Relaxed surfaces of BaCaB4C4 (P4/mbm)

Miller indices refer to the conventional cell with roughly a = 5.4 Å, c = 8.2 Å. A slab's termination, or an adsorbate's site, needn't be the most stable one. Unless it was free, the lattice is the bulk crystal's, which may come from another functional.

A (001) slab (16 B, 4 Ba, 16 C and 4 Ca atoms), relaxed in r2SCAN:
40
Lattice="5.3797 0 0 0 5.3797 0 0 0 32.3433" pbc="T T F"
Ba 2.69 2.69 8.205
B 3.456 0.736 10.18
C 1.841 0.855 10.189
C 4.525 1.841 10.189
B 0.736 1.924 10.18
C 0.855 3.539 10.189
B 4.644 3.456 10.18
C 3.539 4.525 10.189
B 1.924 4.644 10.18
Ca 0 0 12
Ca 2.69 2.69 12.057
B 3.443 0.75 13.887
C 1.838 0.852 13.89
C 4.528 1.838 13.89
B 0.75 1.937 13.887
B 4.629 3.443 13.887
C 0.852 3.542 13.89
C 3.542 4.528 13.89
B 1.937 4.629 13.887
Ba 0 0 16.168
Ba 2.69 2.69 16.175
B 3.44 0.753 18.457
C 1.838 0.852 18.453
C 4.527 1.838 18.453
B 0.753 1.94 18.457
B 4.627 3.44 18.457
C 0.852 3.542 18.453
C 3.542 4.527 18.453
B 1.94 4.627 18.457
Ca 0 0 20.286
Ca 2.69 2.69 20.343
C 1.835 0.849 22.154
B 3.426 0.766 22.163
C 4.531 1.835 22.154
B 0.766 1.954 22.163
B 4.614 3.426 22.163
C 0.849 3.545 22.154
C 3.545 4.531 22.154
B 1.954 4.614 22.163
Ba 0 0 24.138

A (001) slab (16 B, 4 Ba, 16 C and 4 Ca atoms), relaxed in r2SCAN with the first 12 atoms held:
40
Lattice="5.3797 0 0 0 5.3797 0 0 0 30.0608" pbc="T T F"
Ba 0 0 13.889
Ba 2.69 2.69 13.889
B 3.441 0.751 16.175
C 1.837 0.852 16.172
C 4.527 1.837 16.172
B 0.751 1.938 16.175
B 4.628 3.441 16.175
C 0.852 3.542 16.172
C 3.542 4.527 16.172
B 1.938 4.628 16.175
Ca 0 0 18.025
Ca 2.69 2.69 18.025
C 1.852 0.838 8.039
B 3.441 0.751 7.98
B 0.751 1.939 7.98
C 4.542 1.852 8.039
B 4.629 3.441 7.98
C 0.838 3.528 8.039
C 3.528 4.542 8.039
B 1.939 4.629 7.98
Ca 0 0 9.723
Ca 2.69 2.69 9.723
B 3.441 0.751 11.606
C 1.839 0.851 11.61
C 4.529 1.839 11.61
B 0.751 1.939 11.606
B 4.629 3.441 11.606
C 0.851 3.541 11.61
C 3.541 4.529 11.61
B 1.939 4.629 11.606
B 3.438 0.748 19.906
C 1.829 0.861 19.918
C 4.519 1.829 19.918
B 0.748 1.942 19.906
B 4.631 3.438 19.906
C 0.861 3.551 19.918
C 3.551 4.519 19.918
B 1.942 4.631 19.906
Ba 0 0 21.984
Ba 2.69 2.69 21.984
